Relaxed surfaces of V2SnC (P63/mmc)

Miller indices refer to the conventional cell with roughly a = 3.1 Å, c = 12.8 Å. A slab's termination, or an adsorbate's site, needn't be the most stable one. Unless it was free, the lattice is the bulk crystal's, which may come from another functional.

A (0001) slab with CO added as an adsorbate (C7OSn6V12), relaxed in RPBE with the first 15 atoms held:
26
Lattice="0 5.4505 0 -4.7203 2.7252 0 0 0 25.3297" pbc="T T F"
Sn -1.573 0.908 5.85
Sn -3.147 3.634 5.85
Sn 0 3.634 5.85
V -3.147 1.817 8.327
V 0 1.817 8.327
V -1.573 4.542 8.327
C 0 0 9.294
C -1.573 2.725 9.294
C -3.147 5.45 9.294
V -1.573 0.908 10.272
V -3.147 3.634 10.272
V 0 3.634 10.272
Sn -3.147 1.817 12.558
Sn 0 1.817 12.558
Sn -1.573 4.542 12.558
V -1.657 0.957 14.874
V -3.095 3.655 14.85
V -4.713 6.304 14.85
C -0.033 0.019 15.612
C -1.578 2.725 15.947
C -3.149 5.455 15.947
V -3.333 1.924 16.824
V -4.69 4.418 16.782
V -1.451 4.578 16.782
C -4.527 2.614 18.141
O -0.881 0.509 18.485

A (0001) slab with CO added as an adsorbate (C7OSn6V12), relaxed in RPBE with the first 15 atoms held:
26
Lattice="0 5.4505 0 -4.7203 2.7252 0 0 0 25.3297" pbc="T T F"
Sn -1.573 0.908 5.85
Sn -3.147 3.634 5.85
Sn 0 3.634 5.85
V -3.147 1.817 8.327
V 0 1.817 8.327
V -1.573 4.542 8.327
C 0 0 9.294
C -1.573 2.725 9.294
C -3.147 5.45 9.294
V -1.573 0.908 10.272
V -3.147 3.634 10.272
V 0 3.634 10.272
Sn -3.147 1.817 12.558
Sn 0 1.817 12.558
Sn -1.573 4.542 12.558
V -1.574 6.35 14.76
V -3.144 3.634 14.876
V -0.002 3.635 14.876
C -3.198 5.418 15.834
C -4.669 8.143 15.833
C -1.573 2.802 15.852
V -2.978 1.723 16.783
V -0.167 1.723 16.781
V -1.573 4.794 16.855
C -1.572 6.181 18.162
O -1.572 1.906 18.654
